Relaxed surfaces of Ir2GaAl (Fm-3m)

Miller indices refer to the conventional cell with roughly a = 6.0 Å. A slab's termination, or an adsorbate's site, needn't be the most stable one. Unless it was free, the lattice is the bulk crystal's, which may come from another functional.

A (110) slab (7 Al, 7 Ga and 14 Ir atoms), relaxed in r2SCAN:
28
Lattice="4.2548 0 0 0 6.0172 0 0 0 27.0844" pbc="T T F"
Ga 0 0 6.878
Al 0 3.009 7.082
Ir 2.127 1.477 7.274
Ir 2.127 4.54 7.274
Ga 2.127 3.009 9.25
Al 2.127 0 9.266
Ir 0 1.5 9.361
Ir 0 4.517 9.361
Ga 0 0 11.411
Ir 2.127 1.506 11.442
Al 0 3.009 11.394
Ir 2.127 4.511 11.442
Al 2.127 0 13.542
Ir 0 1.506 13.542
Ga 2.127 3.009 13.542
Ir 0 4.511 13.542
Ir 2.127 1.506 15.642
Ir 2.127 4.511 15.642
Ga 0 0 15.674
Al 0 3.009 15.69
Ir 0 1.5 17.724
Ir 0 4.517 17.724
Al 2.127 0 17.819
Ga 2.127 3.009 17.834
Ir 2.127 1.477 19.81
Ir 2.127 4.54 19.81
Al 0 3.009 20.002
Ga 0 0 20.207

A (331) slab (16 Al, 16 Ga and 32 Ir atoms), relaxed in r2SCAN:
64
Lattice="8.5096 0 0 2.1274 9.2731 0 0 0 25.3635" pbc="T T F"
Al 4.251 2.76 7.382
Ga 6.386 9.034 7.534
Ir 2.244 1.272 7.729
Ir 6.271 1.285 7.732
Ga 2.121 9.22 7.708
Ir 4.246 7.771 8.327
Ir 8.506 7.786 8.338
Al 2.137 6.338 8.42
Al 6.364 6.336 8.439
Ga 2.026 3.486 8.861
Ga 6.468 3.477 8.925
Ir 4.253 4.834 8.897
Ir 8.505 4.971 9.001
Ir 8.513 1.978 9.575
Ir 4.252 1.934 9.726
Al 2.131 0.468 9.977
Al 6.376 0.479 9.983
Ir 2.128 8.295 10.328
Ir 6.378 8.295 10.348
Ga 4.259 6.815 10.603
Ga 8.504 6.838 10.631
Ir 2.15 5.349 10.963
Ir 6.358 5.334 10.995
Al 4.255 3.892 11.266
Al 8.507 3.88 11.266
Ir 2.131 2.441 11.655
Ir 6.379 2.442 11.664
Ga 4.255 0.97 12.046
Ga 8.509 1.01 11.95
Ir 4.249 8.782 12.36
Ir 8.517 8.787 12.374
Al 2.132 7.321 12.678
Al 6.378 7.321 12.685
Ir 4.261 5.86 13.003
Ir 8.503 5.855 12.989
Ga 2.127 4.399 13.318
Ga 6.382 4.358 13.413
Ir 4.251 2.928 13.709
Ir 8.513 2.926 13.699
Al 2.127 1.476 14.097
Al 6.385 1.489 14.098
Ir 0.024 0.035 14.368
Ir 4.233 0.02 14.4
Ga 8.515 7.804 14.732
Ga 4.251 7.827 14.761
Ir 2.131 6.347 15.015
Ir 6.381 6.347 15.036
Al 4.251 4.901 15.387
Al 8.516 4.89 15.38
Ir 2.13 3.435 15.638
Ir 6.379 3.391 15.788
Ir 6.386 0.398 16.363
Ga 8.423 1.892 16.439
Ir 2.129 0.535 16.467
Ga 4.356 1.883 16.503
Al 2.145 8.306 16.925
Al 6.372 8.303 16.943
Ir 4.263 6.871 17.037
Ir 8.513 6.855 17.025
Ir 4.138 4.096 17.635
Ir 8.62 4.083 17.632
Ga 6.388 5.422 17.655
Ga 2.124 5.608 17.83
Al 2.131 2.609 17.982

A (210) slab (16 Al, 16 Ga and 32 Ir atoms), relaxed in r2SCAN:
64
Lattice="6.0172 0 0 0 13.4549 0 0 0 25.0839" pbc="T T F"
Ga 0 13.285 7.324
Al 0 6.469 7.394
Ir 1.612 4.698 8.027
Ir 4.405 4.698 8.027
Ir 1.515 11.42 8.033
Ir 4.502 11.42 8.033
Ga 3.009 2.572 8.142
Ga 0 9.436 8.243
Al 0 2.81 8.439
Al 3.009 9.412 8.426
Ir 1.493 7.511 9.147
Ir 4.525 7.511 9.147
Ir 1.502 0.808 9.154
Ir 4.515 0.808 9.154
Ga 3.009 12.249 9.814
Ga 0 5.4 9.88
Al 3.009 5.499 9.874
Al 0 12.133 9.888
Ir 1.513 3.385 10.586
Ir 4.505 3.385 10.586
Ir 1.508 10.106 10.573
Ir 4.509 10.106 10.573
Ga 0 1.358 11.137
Al 0 8.098 11.122
Al 3.009 1.375 11.169
Ga 3.009 8.085 11.164
Ir 1.504 6.079 11.889
Ir 4.513 6.079 11.889
Ir 1.51 12.8 11.877
Ir 4.507 12.8 11.877
Al 0 4.029 12.55
Ga 3.009 4.045 12.547
Ga 0 10.756 12.537
Al 3.009 10.771 12.534
Ir 1.499 2 13.207
Ir 4.519 2 13.207
Ir 1.505 8.721 13.195
Ir 4.512 8.721 13.195
Ga 0 6.715 13.92
Al 0 13.425 13.915
Ga 3.009 13.442 13.947
Al 3.009 6.703 13.962
Ir 1.5 4.694 14.51
Ir 4.517 4.694 14.51
Ir 1.496 11.415 14.498
Ir 4.521 11.415 14.498
Al 3.009 2.667 15.196
Al 0 9.301 15.21
Ga 3.009 9.401 15.204
Ga 0 2.551 15.27
Ir 1.506 0.537 15.93
Ir 4.511 0.537 15.93
Ir 1.516 7.289 15.937
Ir 4.501 7.289 15.937
Al 3.009 11.991 16.645
Al 0 5.389 16.658
Ga 3.009 5.364 16.841
Ga 0 12.228 16.942
Ir 1.494 3.38 17.051
Ir 4.523 3.38 17.051
Ir 1.397 10.102 17.056
Ir 4.62 10.102 17.056
Al 3.009 8.332 17.689
Ga 3.009 1.516 17.76
